Relaxed point defects in Pr2Ti3O8Cl2 (Pbcn)

Each is one defect in a periodic cell, named by the atoms that it adds and removes. Nearby atoms may have rearranged, and its site needn't be the most stable one. Unless it was free, the lattice is the bulk crystal's, which may come from another functional.

One O vacancy (Cl16O63Pr16Ti24, charge +2), relaxed in r2SCAN:
119
Lattice="0 0 -10.1011 0 -11.6819 0 -14.8317 0 0" pbc="T T T"
Pr -12.439 -10.106 -10.007
Pr -9.765 -4.211 -9.973
Cl -13.692 -1.229 -10.01
O -6.196 -9.583 -9.75
O -6.266 -0.537 -9.805
O -1.153 -6.345 -9.735
O -1.225 -3.723 -9.732
Ti -9.816 -0.898 -9.476
Ti -12.398 -6.762 -9.387
O -3.876 -11.337 -9.258
O -3.547 -5.482 -9.228
Ti -7.366 -10.676 -8.879
O -11.498 -8.213 -8.883
Ti -0.074 -4.801 -8.876
O -3.302 -8.183 -8.836
O -10.677 -2.356 -8.846
O -4.126 -2.355 -8.834
O -10.927 -11.341 -8.453
Ti -2.469 -6.747 -8.195
O -11.303 -5.635 -8.163
Ti -4.974 -0.9 -8.232
O -8.59 -9.613 -8.007
O -13.641 -3.689 -7.954
O -13.731 -6.365 -7.884
O -8.541 -0.538 -7.904
Pr -2.38 -10.097 -7.702
Pr -9.615 -7.562 -7.651
Pr -5.055 -4.22 -7.689
Cl -1.1 -1.219 -7.68
Cl -6.353 -7.096 -7.644
Cl -13.708 -10.474 -7.511
Cl -8.5 -4.613 -7.511
Pr -12.391 -1.559 -7.459
O -6.262 -11.163 -7.279
O -1.222 -7.955 -7.193
O -1.134 -5.313 -7.243
O -6.196 -2.109 -7.201
Ti -12.594 -4.825 -6.978
Ti -9.806 -10.785 -6.945
O -3.538 -6.189 -6.702
O -3.876 -0.352 -6.726
O -10.652 -9.306 -6.374
O -4.115 -9.338 -6.317
Ti -0.005 -6.923 -6.334
O -11.53 -3.58 -6.278
O -3.274 -3.497 -6.303
Ti -7.384 -1.026 -6.338
O -10.926 -0.33 -5.922
Ti -4.981 -10.782 -5.705
Ti -2.418 -4.932 -5.701
O -8.543 -11.129 -5.38
O -13.62 -7.981 -5.431
O -13.525 -5.416 -5.357
O -8.595 -2.062 -5.417
Cl -1.089 -10.48 -5.152
Pr -4.991 -7.463 -5.171
Pr -2.38 -1.578 -5.178
Cl -8.912 -6.888 -5.052
Cl -6.354 -4.673 -5.146
Pr -12.418 -10.102 -4.976
Cl -13.701 -1.238 -4.98
Pr -9.685 -4.064 -4.914
O -6.206 -9.55 -4.704
O -1.075 -6.335 -4.708
O -1.174 -3.71 -4.685
O -6.264 -0.501 -4.749
Ti -9.808 -0.828 -4.39
O -3.876 -11.321 -4.202
O -3.497 -5.481 -4.182
Ti -12.67 -6.847 -4.132
Ti -7.396 -10.599 -3.796
O -3.233 -8.186 -3.797
O -10.667 -2.291 -3.779
O -4.136 -2.343 -3.806
O -11.618 -8.234 -3.742
Ti -0.082 -4.766 -3.728
O -11.408 -5.556 -3.463
O -10.925 -11.287 -3.396
Ti -2.412 -6.74 -3.159
Ti -4.993 -0.893 -3.196
O -8.619 -9.539 -2.927
O -13.625 -3.776 -2.871
O -8.538 -0.496 -2.856
Pr -2.359 -10.089 -2.65
Cl -6.346 -7.045 -2.687
O -13.756 -6.449 -2.72
Pr -5.052 -4.223 -2.674
Cl -1.084 -1.233 -2.617
Cl -13.718 -10.462 -2.463
Pr -9.835 -7.446 -2.417
Cl -8.572 -4.652 -2.421
Pr -12.443 -1.591 -2.426
O -6.265 -11.154 -2.224
O -1.151 -5.294 -2.192
O -6.215 -2.112 -2.187
O -1.228 -7.944 -2.085
Ti -9.806 -10.765 -1.878
Ti -12.412 -4.921 -1.838
O -3.538 -6.199 -1.662
O -3.876 -0.356 -1.684
O -10.675 -9.328 -1.255
O -4.129 -9.333 -1.281
O -11.534 -3.494 -1.275
O -3.309 -3.49 -1.26
Ti -7.404 -1.06 -1.285
Ti -0.049 -6.936 -1.134
O -10.923 -0.355 -0.884
O -11.294 -6.152 -0.777
Ti -4.979 -10.788 -0.678
Ti -2.485 -4.933 -0.642
O -8.618 -2.121 -0.401
O -8.539 -11.172 -0.335
O -13.65 -7.963 -0.273
O -13.7 -5.316 -0.28
Cl -1.085 -10.483 -0.097
Pr -5.065 -7.463 -0.142
Cl -6.303 -4.621 -0.105
Pr -2.39 -1.583 -0.126
Cl -8.422 -7.066 -0.011

One O vacancy (Cl16O63Pr16Ti24, charge +1, atomic moments summing to 0.9 μB), loosely relaxed in r2SCAN:
119
Lattice="0 0 -10.1011 0 -11.6819 0 -14.8317 0 0" pbc="T T T"
Pr -12.442 -10.097 -10.009
Pr -9.787 -4.227 -9.968
Cl -13.695 -1.222 -10.005
O -1.177 -6.346 -9.755
O -6.268 -0.536 -9.803
O -6.196 -9.583 -9.746
O -1.253 -3.711 -9.749
Ti -9.818 -0.902 -9.477
Ti -12.402 -6.76 -9.395
O -3.881 -11.333 -9.253
O -3.557 -5.481 -9.232
Ti -7.367 -10.674 -8.878
O -11.501 -8.224 -8.879
Ti -0.084 -4.809 -8.881
O -3.3 -8.182 -8.83
O -10.673 -2.357 -8.843
O -4.128 -2.353 -8.833
O -10.923 -11.339 -8.454
Ti -2.449 -6.737 -8.198
O -11.282 -5.64 -8.165
Ti -4.973 -0.9 -8.23
O -8.591 -9.613 -8.008
O -13.726 -6.361 -7.882
O -13.613 -3.682 -7.944
O -8.539 -0.537 -7.903
Pr -2.38 -10.081 -7.709
Pr -9.631 -7.554 -7.663
Pr -5.044 -4.229 -7.689
Cl -1.102 -1.216 -7.673
Cl -6.356 -7.1 -7.636
Cl -13.711 -10.479 -7.502
Cl -8.489 -4.609 -7.51
Pr -12.391 -1.58 -7.462
O -6.263 -11.163 -7.277
O -1.224 -7.956 -7.192
O -1.147 -5.325 -7.215
O -6.195 -2.107 -7.199
Ti -12.589 -4.822 -6.981
Ti -9.808 -10.784 -6.946
O -3.557 -6.18 -6.708
O -3.88 -0.353 -6.722
O -10.65 -9.306 -6.372
O -4.115 -9.338 -6.315
Ti -14.83 -6.912 -6.33
O -11.516 -3.575 -6.269
O -3.277 -3.494 -6.306
Ti -7.384 -1.03 -6.336
O -10.923 -0.333 -5.922
Ti -4.981 -10.78 -5.701
Ti -2.416 -4.94 -5.706
O -8.542 -11.131 -5.38
O -13.616 -7.986 -5.428
O -13.523 -5.423 -5.359
O -8.593 -2.065 -5.415
Cl -1.091 -10.484 -5.157
Pr -4.981 -7.455 -5.168
Pr -2.384 -1.593 -5.175
Cl -8.894 -6.894 -5.055
Cl -6.356 -4.666 -5.144
Pr -12.416 -10.089 -4.97
Cl -13.703 -1.231 -4.979
Pr -9.696 -4.078 -4.915
O -6.208 -9.55 -4.704
O -1.089 -6.334 -4.707
O -1.186 -3.704 -4.682
O -6.265 -0.502 -4.747
Ti -9.809 -0.832 -4.392
O -3.881 -11.318 -4.198
O -3.511 -5.491 -4.183
Ti -12.664 -6.836 -4.137
Ti -7.396 -10.599 -3.795
O -3.236 -8.193 -3.799
O -10.664 -2.292 -3.775
O -4.142 -2.345 -3.807
O -11.615 -8.237 -3.743
Ti -0.079 -4.76 -3.729
O -11.387 -5.569 -3.475
O -10.92 -11.286 -3.399
Ti -2.407 -6.741 -3.159
Ti -4.993 -0.895 -3.192
O -8.617 -9.541 -2.928
O -13.62 -3.765 -2.873
O -8.537 -0.496 -2.857
Cl -6.343 -7.049 -2.691
O -13.762 -6.438 -2.735
Pr -5.044 -4.235 -2.668
Pr -2.359 -10.081 -2.643
Cl -1.089 -1.226 -2.625
Cl -13.72 -10.466 -2.469
Pr -9.85 -7.43 -2.418
Cl -8.564 -4.646 -2.415
Pr -12.446 -1.603 -2.416
O -6.266 -11.154 -2.222
O -1.162 -5.299 -2.193
O -6.217 -2.112 -2.186
O -1.233 -7.951 -2.097
Ti -9.807 -10.761 -1.88
Ti -12.425 -4.918 -1.824
O -3.546 -6.198 -1.665
O -3.883 -0.359 -1.681
O -10.674 -9.326 -1.258
O -4.13 -9.332 -1.277
O -11.532 -3.482 -1.268
O -3.321 -3.482 -1.269
Ti -7.406 -1.062 -1.283
Ti -0.05 -6.931 -1.136
O -10.917 -0.356 -0.885
O -11.263 -6.144 -0.78
Ti -4.977 -10.787 -0.673
Ti -2.48 -4.924 -0.645
O -8.617 -2.121 -0.402
O -8.537 -11.172 -0.335
O -13.638 -7.969 -0.285
O -13.684 -5.337 -0.296
Cl -1.089 -10.482 -0.093
Pr -5.047 -7.451 -0.135
Cl -6.303 -4.619 -0.103
Pr -2.385 -1.598 -0.131
Cl -8.41 -7.08 -0.013

One Cl vacancy (Cl15O64Pr16Ti24, charge +1), relaxed in r2SCAN:
119
Lattice="0 0 -10.1011 0 -11.6819 0 -14.8317 0 0" pbc="T T T"
Pr -12.402 -10.069 -10.038
Cl -8.529 -7.064 -10.014
Pr -9.79 -4.25 -9.997
Cl -13.685 -1.141 -9.95
O -1.135 -6.352 -9.792
O -6.291 -0.522 -9.786
O -6.22 -9.57 -9.731
O -1.194 -3.71 -9.716
Ti -12.432 -6.752 -9.461
Ti -9.838 -0.9 -9.455
O -3.905 -11.324 -9.25
O -3.514 -5.461 -9.239
Ti -7.424 -10.62 -8.838
O -11.612 -8.225 -8.81
O -3.3 -8.16 -8.844
Ti -0.004 -4.789 -8.842
O -10.666 -2.37 -8.843
O -4.129 -2.334 -8.829
O -11.046 -11.353 -8.4
O -11.302 -5.518 -8.444
Ti -2.418 -6.723 -8.228
Ti -5.011 -0.894 -8.229
O -8.659 -9.584 -7.955
O -13.691 -6.378 -7.899
O -13.613 -3.755 -7.945
O -8.592 -0.519 -7.895
Pr -2.478 -10.049 -7.704
Cl -6.304 -7.046 -7.671
Pr -5.024 -4.229 -7.689
Cl -1.015 -1.041 -7.658
Pr -9.815 -7.464 -7.467
Cl -8.529 -4.64 -7.49
Pr -12.383 -1.723 -7.438
O -6.301 -11.159 -7.262
O -1.13 -5.324 -7.264
O -1.19 -7.965 -7.24
O -6.224 -2.107 -7.21
Ti -9.856 -10.8 -6.924
Ti -12.415 -5.002 -6.935
O -3.517 -6.193 -6.713
O -3.904 -0.345 -6.719
O -10.749 -9.356 -6.332
O -4.182 -9.323 -6.307
Ti -0.007 -6.917 -6.311
O -11.537 -3.552 -6.311
O -3.251 -3.482 -6.327
Ti -7.423 -1.053 -6.316
O -11.31 -6.24 -5.916
O -10.954 -0.367 -5.894
Ti -5.019 -10.785 -5.689
Ti -2.405 -4.938 -5.702
O -13.609 -7.998 -5.474
O -8.571 -11.157 -5.369
O -13.687 -5.354 -5.369
O -8.629 -2.111 -5.423
Cl -1.02 -10.411 -5.222
Pr -5.044 -7.434 -5.161
Pr -2.38 -1.6 -5.185
Cl -6.306 -4.619 -5.139
Cl -8.526 -7.07 -4.977
Cl -13.711 -1.146 -5.003
Pr -12.41 -10.078 -4.861
Pr -9.784 -4.252 -4.929
O -6.222 -9.568 -4.667
O -1.135 -6.372 -4.744
O -1.187 -3.726 -4.69
O -6.286 -0.518 -4.739
Ti -12.423 -6.749 -4.406
Ti -9.83 -0.912 -4.398
O -3.88 -11.314 -4.199
O -3.513 -5.468 -4.191
Ti -7.422 -10.627 -3.792
O -11.57 -8.205 -3.769
O -3.278 -8.181 -3.79
Ti 0.001 -4.788 -3.787
O -10.7 -2.354 -3.789
O -4.128 -2.333 -3.794
O -10.943 -11.325 -3.376
O -11.309 -5.504 -3.399
Ti -2.421 -6.729 -3.176
Ti -4.99 -0.89 -3.173
O -8.629 -9.574 -2.895
O -13.617 -3.733 -2.913
O -13.695 -6.371 -2.847
O -8.561 -0.523 -2.836
Pr -2.376 -10.061 -2.652
Cl -6.312 -7.044 -2.616
Pr -5.017 -4.224 -2.642
Cl -1.101 -1.197 -2.62
Cl -13.742 -10.479 -2.425
Pr -9.798 -7.448 -2.418
Cl -8.525 -4.634 -2.434
Pr -12.449 -1.626 -2.403
O -6.282 -11.159 -2.212
O -1.209 -7.95 -2.16
O -1.132 -5.313 -2.217
O -6.204 -2.106 -2.156
Ti -9.814 -10.796 -1.879
Ti -12.413 -4.961 -1.879
O -3.52 -6.182 -1.663
O -3.886 -0.35 -1.668
O -10.7 -9.342 -1.267
O -4.133 -9.335 -1.265
Ti -0.005 -6.898 -1.27
O -11.563 -3.507 -1.259
O -3.263 -3.477 -1.258
Ti -7.409 -1.062 -1.259
O -11.313 -6.218 -0.868
O -10.941 -0.354 -0.856
Ti -5.008 -10.776 -0.66
Ti -2.411 -4.93 -0.647
O -13.631 -7.963 -0.387
O -8.635 -2.103 -0.378
O -8.567 -11.16 -0.311
O -13.69 -5.328 -0.319
Pr -5.041 -7.436 -0.125
Cl -6.306 -4.619 -0.086
Pr -2.382 -1.59 -0.107
Cl -1.066 -10.414 -0.039

One Pr vacancy (Cl16O64Pr15Ti24, charge -3), loosely relaxed in r2SCAN:
119
Lattice="0 0 -10.1011 0 -11.6819 0 -14.8317 0 0" pbc="T T T"
Cl -13.881 -1.486 -10.089
Cl -8.518 -7.041 -10.017
Pr -9.843 -4.239 -9.989
O -1.169 -6.351 -9.787
O -6.245 -0.525 -9.773
O -6.19 -9.576 -9.722
O -1.271 -3.743 -9.694
Ti -12.421 -6.866 -9.459
Ti -9.847 -0.903 -9.465
O -3.882 -11.32 -9.221
O -3.551 -5.494 -9.241
Ti -14.814 -4.779 -8.873
O -10.704 -2.377 -8.863
Ti -7.404 -10.643 -8.818
O -3.267 -8.189 -8.84
O -4.122 -2.346 -8.832
O -11.494 -8.12 -8.749
O -11.344 -5.425 -8.469
O -10.85 -11.43 -8.382
Ti -2.411 -6.726 -8.224
Ti -4.99 -0.897 -8.212
O -8.579 -9.577 -7.93
O -13.719 -6.354 -7.908
O -13.672 -3.714 -7.936
O -8.475 -0.536 -7.854
Pr -2.352 -10.077 -7.71
Cl -6.304 -7.062 -7.664
Pr -5.021 -4.228 -7.694
Cl -1.115 -1.214 -7.65
Pr -12.464 -1.512 -7.551
Cl -13.62 -10.509 -7.516
Cl -8.53 -4.624 -7.489
Pr -9.791 -7.473 -7.442
O -1.162 -5.32 -7.261
O -6.236 -11.155 -7.242
O -1.218 -7.946 -7.204
O -6.181 -2.116 -7.185
Ti -12.405 -4.91 -6.99
Ti -9.827 -10.82 -6.931
O -3.539 -6.201 -6.716
O -3.872 -0.362 -6.702
O -10.642 -9.357 -6.279
O -4.121 -9.34 -6.312
Ti -14.825 -6.878 -6.337
O -11.569 -3.459 -6.35
O -3.285 -3.499 -6.314
Ti -7.414 -1.065 -6.288
O -11.321 -6.169 -5.931
O -10.928 -0.367 -5.884
Ti -4.989 -10.787 -5.682
Ti -2.414 -4.95 -5.697
O -13.644 -7.938 -5.444
O -13.719 -5.307 -5.38
O -8.606 -2.125 -5.4
O -8.524 -11.18 -5.34
Cl -1.127 -10.485 -5.165
Pr -5.016 -7.464 -5.167
Pr -2.393 -1.607 -5.175
Cl -6.295 -4.637 -5.144
Pr -12.48 -10.09 -4.966
Cl -13.709 -1.261 -4.995
Cl -8.537 -7.028 -4.932
Pr -9.864 -4.206 -4.941
O -6.196 -9.579 -4.671
O -1.158 -6.364 -4.742
O -1.222 -3.728 -4.696
O -6.243 -0.532 -4.721
Ti -12.428 -6.711 -4.427
Ti -9.841 -0.874 -4.365
O -3.872 -11.323 -4.171
O -3.539 -5.483 -4.194
Ti -7.426 -10.635 -3.759
O -11.578 -8.165 -3.831
O -3.274 -8.192 -3.791
Ti -14.823 -4.77 -3.797
O -10.71 -2.325 -3.776
O -4.138 -2.349 -3.788
O -10.947 -11.307 -3.379
O -11.336 -5.459 -3.404
Ti -2.409 -6.739 -3.173
Ti -4.994 -0.893 -3.158
O -8.601 -9.574 -2.893
O -13.722 -6.336 -2.867
O -13.645 -3.703 -2.918
O -8.52 -0.537 -2.831
Pr -2.321 -10.072 -2.631
Cl -6.294 -7.056 -2.613
Pr -5.025 -4.226 -2.645
Cl -1.142 -1.236 -2.648
Cl -13.794 -10.447 -2.527
Pr -9.864 -7.479 -2.4
Cl -8.529 -4.615 -2.448
Pr -12.469 -1.502 -2.367
O -6.249 -11.155 -2.198
O -1.24 -7.931 -2.159
O -1.174 -5.281 -2.226
O -6.19 -2.111 -2.142
Ti -12.437 -4.922 -1.87
Ti -9.894 -10.756 -1.8
O -3.542 -6.196 -1.666
O -3.877 -0.371 -1.647
O -10.647 -9.308 -1.27
O -4.116 -9.344 -1.261
Ti -0.001 -6.862 -1.266
O -11.557 -3.486 -1.291
O -3.29 -3.487 -1.261
Ti -7.429 -1.064 -1.249
O -11.336 -6.193 -0.88
O -10.811 -0.545 -0.921
Ti -4.985 -10.793 -0.64
Ti -2.426 -4.94 -0.65
O -13.689 -7.861 -0.382
O -8.529 -11.171 -0.282
O -13.745 -5.239 -0.347
O -8.529 -2.158 -0.325
Cl -1.134 -10.535 -0.106
Pr -5.01 -7.465 -0.115
Cl -6.298 -4.641 -0.096
Pr -2.347 -1.602 -0.107

One Pr vacancy (Cl16O64Pr15Ti24, charge -2, atomic moments summing to 0.9 μB), relaxed in r2SCAN:
119
Lattice="0 0 -10.1011 0 -11.6819 0 -14.8317 0 0" pbc="T T T"
Cl -13.882 -1.519 -10.065
Cl -8.508 -7.037 -10.019
Pr -9.844 -4.267 -9.997
O -1.172 -6.351 -9.79
O -6.269 -0.523 -9.775
O -6.207 -9.572 -9.725
O -1.268 -3.743 -9.689
Ti -12.423 -6.89 -9.463
Ti -9.825 -0.933 -9.505
O -3.902 -11.319 -9.227
O -3.554 -5.484 -9.246
Ti -14.817 -4.791 -8.879
O -10.677 -2.39 -8.859
Ti -7.422 -10.629 -8.822
O -3.294 -8.174 -8.844
O -4.126 -2.337 -8.832
O -11.487 -8.132 -8.741
O -11.324 -5.459 -8.457
O -10.868 -11.42 -8.319
Ti -2.422 -6.719 -8.23
Ti -5.008 -0.898 -8.221
O -8.586 -9.563 -7.903
O -13.716 -6.372 -7.909
O -13.658 -3.744 -7.93
O -8.548 -0.522 -7.858
Cl -13.223 -10.528 -7.749
Pr -2.428 -10.058 -7.718
Cl -6.309 -7.046 -7.672
Pr -5.019 -4.227 -7.693
Cl -1.068 -1.116 -7.652
Cl -8.532 -4.613 -7.486
Pr -12.429 -1.622 -7.528
Pr -9.786 -7.437 -7.448
O -1.161 -5.332 -7.265
O -6.272 -11.161 -7.247
O -1.217 -7.958 -7.23
O -6.212 -2.115 -7.199
Ti -12.404 -4.96 -6.986
Ti -9.776 -10.76 -6.817
O -3.543 -6.196 -6.72
O -3.893 -0.358 -6.711
O -4.16 -9.333 -6.314
Ti -0.004 -6.894 -6.341
O -11.563 -3.504 -6.335
O -3.273 -3.491 -6.328
Ti -7.421 -1.07 -6.282
O -10.63 -9.322 -6.224
O -11.318 -6.195 -5.919
O -10.915 -0.346 -5.853
Ti -5.009 -10.787 -5.682
Ti -2.412 -4.948 -5.703
O -13.643 -7.966 -5.464
O -13.718 -5.333 -5.379
O -8.614 -2.116 -5.386
O -8.522 -11.16 -5.327
Cl -1.054 -10.444 -5.236
Pr -5.03 -7.448 -5.16
Pr -2.388 -1.61 -5.192
Cl -6.296 -4.621 -5.148
Cl -13.707 -1.241 -5.009
Pr -12.484 -10.1 -4.917
Cl -8.524 -7.027 -4.936
Pr -9.856 -4.223 -4.925
O -1.164 -6.369 -4.75
O -6.202 -9.578 -4.656
O -1.215 -3.729 -4.705
O -6.255 -0.536 -4.727
Ti -12.44 -6.73 -4.421
Ti -9.847 -0.885 -4.337
O -3.866 -11.32 -4.189
O -3.539 -5.475 -4.2
O -11.591 -8.182 -3.81
O -3.279 -8.189 -3.801
Ti -14.825 -4.778 -3.8
O -10.72 -2.331 -3.762
O -4.134 -2.343 -3.797
Ti -7.421 -10.624 -3.733
O -10.953 -11.309 -3.353
O -11.338 -5.479 -3.402
Ti -2.418 -6.734 -3.18
Ti -4.982 -0.893 -3.166
O -8.608 -9.571 -2.876
O -13.726 -6.345 -2.868
O -13.645 -3.71 -2.924
O -8.52 -0.536 -2.825
Pr -2.321 -10.062 -2.651
Cl -1.147 -1.223 -2.664
Cl -6.3 -7.044 -2.614
Pr -5.019 -4.228 -2.648
Cl -13.805 -10.464 -2.504
Pr -9.864 -7.463 -2.403
Cl -8.531 -4.61 -2.438
Pr -12.491 -1.513 -2.356
O -6.256 -11.152 -2.196
O -1.246 -7.933 -2.164
O -1.18 -5.284 -2.234
O -6.19 -2.104 -2.147
Ti -12.441 -4.934 -1.869
Ti -9.905 -10.731 -1.787
O -3.548 -6.189 -1.67
O -3.884 -0.368 -1.652
O -10.654 -9.288 -1.257
O -4.119 -9.344 -1.265
Ti -0.006 -6.873 -1.266
O -11.565 -3.498 -1.281
O -3.28 -3.479 -1.267
Ti -7.418 -1.054 -1.264
O -11.339 -6.2 -0.879
O -10.841 -0.524 -0.884
Ti -2.425 -4.938 -0.656
Ti -4.988 -10.784 -0.644
O -13.697 -7.877 -0.379
O -8.545 -11.166 -0.28
O -13.749 -5.256 -0.349
O -8.561 -2.14 -0.34
Cl -1.142 -10.516 -0.093
Pr -5.025 -7.451 -0.126
Cl -6.3 -4.62 -0.097
Pr -2.343 -1.6 -0.107

One Ti vacancy (Cl16O64Pr16Ti23, charge -4), loosely relaxed in r2SCAN:
119
Lattice="0 0 -10.1011 0 -11.6819 0 -14.8317 0 0" pbc="T T T"
Pr -12.435 -10.018 -9.975
Cl -8.527 -7.053 -10.007
Pr -9.879 -4.259 -10.015
Cl -13.698 -1.152 -10.005
O -1.24 -6.501 -9.892
O -1.266 -3.601 -9.871
O -6.284 -0.521 -9.786
O -6.219 -9.557 -9.733
Ti -9.827 -0.893 -9.461
Ti -12.529 -6.654 -9.424
O -3.928 -11.286 -9.218
O -3.46 -5.425 -9.193
O -11.557 -8.145 -8.902
Ti -7.416 -10.609 -8.838
O -3.271 -8.144 -8.775
O -10.683 -2.332 -8.85
O -4.149 -2.332 -8.826
O -10.902 -11.287 -8.458
O -11.368 -5.427 -8.482
Ti -2.292 -6.654 -8.26
Ti -5.004 -0.893 -8.215
O -8.613 -9.557 -7.943
O -8.547 -0.521 -7.89
O -13.588 -6.502 -7.785
O -13.564 -3.603 -7.804
Pr -2.395 -10.016 -7.699
Cl -6.303 -7.052 -7.67
Pr -4.951 -4.259 -7.66
Cl -1.134 -1.152 -7.671
Cl -13.699 -10.471 -7.481
Pr -9.911 -7.399 -7.48
Cl -8.546 -4.633 -7.516
Pr -12.453 -1.654 -7.433
O -6.284 -11.15 -7.258
O -1.143 -8.015 -7.249
O -6.217 -2.11 -7.197
O -1.191 -5.467 -7.097
Ti -12.598 -4.807 -7.004
Ti -9.83 -10.774 -6.937
O -3.578 -6.193 -6.697
O -3.916 -0.376 -6.697
Ti -14.803 -6.887 -6.393
O -10.709 -9.334 -6.337
O -4.146 -9.339 -6.297
O -11.501 -3.481 -6.28
O -3.244 -3.513 -6.305
Ti -7.42 -1.056 -6.313
O -11.278 -6.215 -5.913
O -10.916 -0.354 -5.914
Ti -4.999 -10.787 -5.685
Ti -2.389 -5.029 -5.68
O -8.545 -11.152 -5.365
O -13.631 -7.977 -5.371
O -13.704 -5.321 -5.368
O -8.618 -2.112 -5.428
Cl -1.12 -10.477 -5.15
Pr -5.001 -7.414 -5.15
Pr -2.377 -1.675 -5.182
Cl -6.319 -4.613 -5.136
Cl -8.501 -7.088 -4.991
Pr -9.859 -4.29 -4.963
Pr -12.452 -10.042 -4.923
Cl -13.711 -1.181 -4.94
O -6.215 -9.571 -4.675
O -1.159 -6.367 -4.667
O -6.281 -0.526 -4.732
O -1.212 -3.734 -4.641
Ti -12.399 -6.745 -4.479
Ti -9.833 -0.908 -4.408
O -3.903 -11.316 -4.181
O -3.568 -5.526 -4.172
Ti -7.416 -10.625 -3.787
O -11.526 -8.208 -3.805
O -3.305 -8.206 -3.772
Ti -0.003 -4.834 -3.789
O -10.678 -2.347 -3.775
O -4.152 -2.346 -3.799
O -10.928 -11.317 -3.394
O -11.264 -5.526 -3.402
Ti -4.998 -0.907 -3.167
Ti -2.433 -6.743 -3.095
O -8.617 -9.572 -2.9
O -13.672 -6.371 -2.905
O -13.618 -3.737 -2.932
O -8.55 -0.526 -2.843
Pr -2.38 -10.04 -2.655
Cl -6.328 -7.088 -2.582
Pr -4.972 -4.289 -2.611
Cl -1.121 -1.18 -2.633
Cl -13.711 -10.479 -2.422
Pr -9.831 -7.416 -2.425
Cl -8.512 -4.614 -2.437
Pr -12.454 -1.676 -2.395
O -6.286 -11.152 -2.21
O -1.199 -7.977 -2.204
O -1.128 -5.32 -2.206
O -6.212 -2.111 -2.146
Ti -9.833 -10.788 -1.89
Ti -12.445 -5.025 -1.897
O -3.552 -6.213 -1.66
O -3.916 -0.353 -1.661
O -10.686 -9.339 -1.279
O -11.585 -3.514 -1.269
O -3.328 -3.48 -1.294
Ti -7.411 -1.055 -1.261
O -4.121 -9.334 -1.238
Ti -0.02 -6.888 -1.189
O -11.253 -6.195 -0.876
O -10.916 -0.376 -0.877
Ti -5.001 -10.773 -0.638
Ti -2.232 -4.805 -0.57
O -13.638 -5.466 -0.478
O -8.613 -2.11 -0.377
O -8.548 -11.151 -0.317
O -13.684 -8.016 -0.33
Cl -1.132 -10.471 -0.095
Pr -4.919 -7.398 -0.093
Cl -6.285 -4.633 -0.059
Pr -2.378 -1.653 -0.14

One Ti vacancy (Cl16O64Pr16Ti23, charge -3, atomic moments summing to 0.9 μB), loosely relaxed in r2SCAN:
119
Lattice="0 0 -10.1011 0 -11.6819 0 -14.8317 0 0" pbc="T T T"
Pr -12.435 -10.026 -9.983
Cl -8.522 -7.048 -10.013
Pr -9.865 -4.253 -10.008
Cl -13.702 -1.167 -10.003
O -1.235 -6.486 -9.886
O -1.265 -3.614 -9.872
O -6.282 -0.519 -9.785
O -6.215 -9.557 -9.728
Ti -9.823 -0.894 -9.464
Ti -12.514 -6.659 -9.44
O -3.918 -11.298 -9.224
O -3.467 -5.438 -9.201
O -11.56 -8.149 -8.901
Ti -7.416 -10.612 -8.838
O -3.274 -8.145 -8.776
O -10.684 -2.331 -8.845
O -4.143 -2.327 -8.832
O -10.913 -11.298 -8.452
O -11.363 -5.439 -8.475
Ti -2.314 -6.659 -8.237
Ti -5.008 -0.893 -8.212
O -8.617 -9.558 -7.948
O -8.548 -0.519 -7.891
O -13.594 -6.488 -7.788
O -13.57 -3.616 -7.807
Pr -2.396 -10.021 -7.702
Cl -6.308 -7.047 -7.661
Pr -4.966 -4.25 -7.67
Cl -1.129 -1.167 -7.665
Cl -13.7 -10.472 -7.478
Pr -9.897 -7.406 -7.488
Cl -8.551 -4.629 -7.501
Pr -12.439 -1.609 -7.455
O -6.283 -11.15 -7.258
O -1.15 -8.015 -7.245
O -6.216 -2.11 -7.197
O -1.194 -5.466 -7.091
Ti -12.576 -4.875 -6.992
Ti -9.828 -10.77 -6.936
O -3.58 -6.192 -6.701
O -3.911 -0.371 -6.7
Ti -14.818 -6.889 -6.387
O -10.709 -9.332 -6.336
O -4.144 -9.339 -6.297
O -11.56 -3.485 -6.298
O -3.251 -3.511 -6.305
Ti -7.422 -1.055 -6.314
O -11.295 -6.196 -5.921
O -10.925 -0.351 -5.917
Ti -5 -10.787 -5.685
Ti -2.395 -5.016 -5.676
O -8.549 -11.153 -5.366
O -13.632 -7.975 -5.377
O -13.705 -5.324 -5.369
O -8.626 -2.111 -5.432
Cl -1.117 -10.48 -5.151
Pr -5.008 -7.42 -5.153
Pr -2.375 -1.667 -5.176
Cl -6.312 -4.607 -5.121
Cl -8.516 -7.069 -4.988
Pr -9.877 -4.275 -4.962
Cl -13.715 -1.192 -4.954
Pr -12.451 -10.044 -4.92
O -6.216 -9.571 -4.675
O -1.157 -6.373 -4.666
O -6.28 -0.528 -4.731
O -1.214 -3.736 -4.641
Ti -12.417 -6.755 -4.456
Ti -9.833 -0.903 -4.408
O -3.9 -11.318 -4.181
O -3.564 -5.526 -4.171
Ti -7.416 -10.626 -3.788
O -11.526 -8.205 -3.804
O -3.301 -8.208 -3.772
Ti 0 -4.827 -3.788
O -10.692 -2.343 -3.786
O -4.14 -2.344 -3.787
O -10.93 -11.319 -3.395
O -11.267 -5.527 -3.403
Ti -4.999 -0.903 -3.168
Ti -2.413 -6.755 -3.12
O -8.616 -9.571 -2.901
O -13.674 -6.375 -2.907
O -13.616 -3.737 -2.932
O -8.55 -0.528 -2.845
Pr -2.378 -10.047 -2.645
Cl -6.311 -7.067 -2.591
Pr -4.954 -4.274 -2.611
Cl -1.119 -1.191 -2.628
Cl -8.519 -4.608 -2.455
Cl -13.711 -10.478 -2.433
Pr -9.822 -7.419 -2.418
Pr -12.458 -1.665 -2.39
O -6.283 -11.152 -2.209
O -1.199 -7.975 -2.198
O -1.126 -5.325 -2.205
O -6.204 -2.111 -2.143
Ti -9.831 -10.787 -1.89
Ti -12.437 -5.015 -1.898
O -3.535 -6.195 -1.654
O -3.908 -0.35 -1.658
O -10.686 -9.339 -1.28
O -11.579 -3.512 -1.27
O -3.263 -3.485 -1.274
Ti -7.409 -1.056 -1.262
O -4.123 -9.33 -1.238
Ti -0.007 -6.89 -1.192
O -11.252 -6.193 -0.872
O -10.919 -0.371 -0.875
Ti -5.004 -10.769 -0.639
Ti -2.256 -4.884 -0.585
O -13.637 -5.467 -0.483
O -8.613 -2.111 -0.378
O -8.547 -11.151 -0.317
O -13.68 -8.016 -0.33
Cl -1.134 -10.467 -0.088
Pr -4.938 -7.405 -0.09
Cl -6.277 -4.627 -0.071
Pr -2.391 -1.593 -0.128
